Relaxed structures: I4/mcm KN3(001) on C2/m Ga2O3(100)

1 cell of KN3(001) on 2 of Ga2O3(100), with [100] along [001]; the film is strained by +0.4% and −4.2% in the plane and +2.0% along its normal. The learned potential PET-MAD placed the film on the substrate, for up to three pairs of terminations. DFT then relaxed up to 6 Å on each side of the interface, with the rest of the substrate held and the rest of the film rigid, and the same atoms of each slab alone.

The interface (32 Ga, 12 K, 36 N and 48 O atoms), relaxed in r2SCAN+rVV10:
128
Lattice="0 5.807 0 -6.0793 0 0 0 0 60.48" pbc="T T F"
O -4.562 1.219 7.859
O -1.522 1.219 7.859
O -4.56 4.522 7.877
O -1.52 4.522 7.877
Ga -3.042 5.777 8.136
Ga -0.002 5.777 8.136
Ga -4.56 2.866 8.736
Ga -1.52 2.866 8.736
O -3.04 2.854 9.798
O 0 2.854 9.798
O -3.04 5.8 10.026
O 0 5.8 10.026
Ga -4.559 5.769 11.041
Ga -1.52 5.769 11.041
Ga -3.042 2.958 11.747
Ga -0.002 2.958 11.747
O -4.561 4.153 11.882
O -1.522 4.153 11.882
O -4.561 1.573 11.951
O -1.521 1.573 11.951
O -3.04 2.749 13.77
O 0 2.749 13.77
O -3.04 0.141 13.858
O 0 0.141 13.858
Ga -4.559 1.353 13.938
Ga -1.52 1.353 13.938
Ga -3.04 4.341 14.746
Ga 0 4.341 14.746
O -4.559 4.299 15.785
O -1.52 4.299 15.785
O -4.559 1.485 15.869
O -1.52 1.485 15.869
Ga -3.04 1.442 16.907
Ga 0 1.442 16.907
Ga -4.559 4.431 17.715
Ga -1.52 4.431 17.715
O -3.04 5.643 17.795
O 0 5.643 17.795
O -3.04 3.035 17.883
O 0 3.035 17.883
O -4.559 4.206 19.712
O -1.52 4.206 19.712
O -4.559 1.599 19.8
O -1.52 1.599 19.8
Ga -3.04 2.811 19.88
Ga 0 2.811 19.88
Ga -4.559 5.799 20.688
Ga -1.52 5.799 20.688
O -3.04 5.756 21.726
O 0 5.756 21.726
O -3.04 2.943 21.81
O 0 2.943 21.81
Ga -4.559 2.9 22.849
Ga -1.52 2.9 22.849
Ga -3.04 0.081 23.657
Ga 0 0.081 23.657
O -4.559 1.293 23.736
O -1.52 1.293 23.736
O -4.559 4.492 23.825
O -1.52 4.492 23.825
O -0.008 5.662 25.645
O -3.03 3.068 25.725
O -0.009 3.072 25.696
O -3.031 5.661 25.653
Ga -4.56 4.262 25.82
Ga -1.519 4.275 25.827
Ga -3.012 1.458 26.59
Ga -0.025 1.466 26.559
O -4.57 1.444 27.547
O -1.506 1.445 27.643
O -4.572 4.358 27.751
O -1.51 4.364 27.779
Ga -3.051 4.349 28.796
Ga -6.071 4.353 28.826
Ga -4.564 1.455 29.411
O -3.074 0.203 29.612
Ga -1.517 1.456 29.597
O -6.054 2.726 29.75
O -3.078 2.739 29.738
O -6.032 0.164 29.759
N -1.614 1.254 31.78
N -2.391 0.421 32.116
N -3.151 5.419 32.456
K -5.793 5.629 33.163
K -2.9 2.926 33.474
N -0.684 1.972 35.123
N -5.93 2.798 35.105
N -5.093 3.627 35.081
N -3.705 0.747 35.268
N -2.01 4.927 35.301
N -2.857 5.741 35.293
K -5.892 5.714 36.918
K -2.862 2.817 36.969
N -2.004 0.729 38.704
N -5.044 1.997 38.704
N -5.897 2.814 38.705
N -0.671 3.631 38.705
N -3.711 4.902 38.705
N -2.857 5.719 38.704
K -2.858 2.814 40.466
K -5.898 5.718 40.466
N -3.711 0.727 42.228
N -0.671 1.998 42.228
N -5.897 2.815 42.228
N -5.044 3.632 42.228
N -2.004 4.901 42.228
N -2.857 5.718 42.228
K -2.858 2.815 43.99
K -5.898 5.718 43.99
N -2.004 0.729 45.751
N -5.044 1.997 45.752
N -5.897 2.814 45.752
N -0.671 3.631 45.752
N -3.711 4.902 45.752
N -2.857 5.719 45.752
K -2.859 2.818 47.521
K -5.897 5.721 47.525
N -3.705 0.721 49.27
N -2.006 4.906 49.281
N -2.855 5.718 49.268
N -0.664 1.999 49.355
N -5.897 2.813 49.36
N -5.051 3.627 49.36
K -2.851 2.815 51.099
K -5.902 5.716 51.094
N -5.004 2.034 52.566
N -5.888 2.81 52.574
N -0.696 3.583 52.577

The strained slab of I4/mcm KN3(001) alone (12 K and 36 N atoms), relaxed in r2SCAN+rVV10:
48
Lattice="0 5.807 0 -6.0793 0 0 0 0 34.56" pbc="T T F"
N -1.957 0.687 6.972
N -3.731 4.948 6.984
N -2.844 5.721 6.975
K -2.859 2.807 8.412
K -5.893 5.707 8.415
N -3.705 0.712 10.185
N -0.671 1.996 10.237
N -5.897 2.805 10.242
N -5.042 3.613 10.238
N -2.004 4.897 10.183
N -2.854 5.708 10.183
K -2.855 2.805 11.976
K -5.895 5.708 11.979
N -2.001 0.718 13.756
N -5.041 1.987 13.756
N -5.894 2.804 13.756
N -0.668 3.62 13.756
N -3.708 4.891 13.756
N -2.855 5.708 13.756
K -2.855 2.804 15.518
K -5.895 5.708 15.518
N -3.708 0.717 17.28
N -0.668 1.988 17.28
N -5.894 2.805 17.28
N -5.041 3.622 17.279
N -2.001 4.891 17.279
N -2.855 5.707 17.28
K -2.855 2.804 19.041
K -5.895 5.708 19.041
N -2.001 0.718 20.803
N -5.041 1.987 20.803
N -5.894 2.804 20.803
N -0.668 3.62 20.803
N -3.708 4.891 20.803
N -2.855 5.708 20.803
K -2.856 2.807 22.572
K -5.894 5.711 22.577
N -3.702 0.71 24.321
N -2.003 4.896 24.332
N -2.852 5.707 24.319
N -0.661 1.989 24.407
N -5.894 2.803 24.412
N -5.049 3.617 24.411
K -5.9 5.706 26.146
K -2.849 2.804 26.15
N -5.001 2.024 27.618
N -5.885 2.8 27.625
N -0.693 3.573 27.629
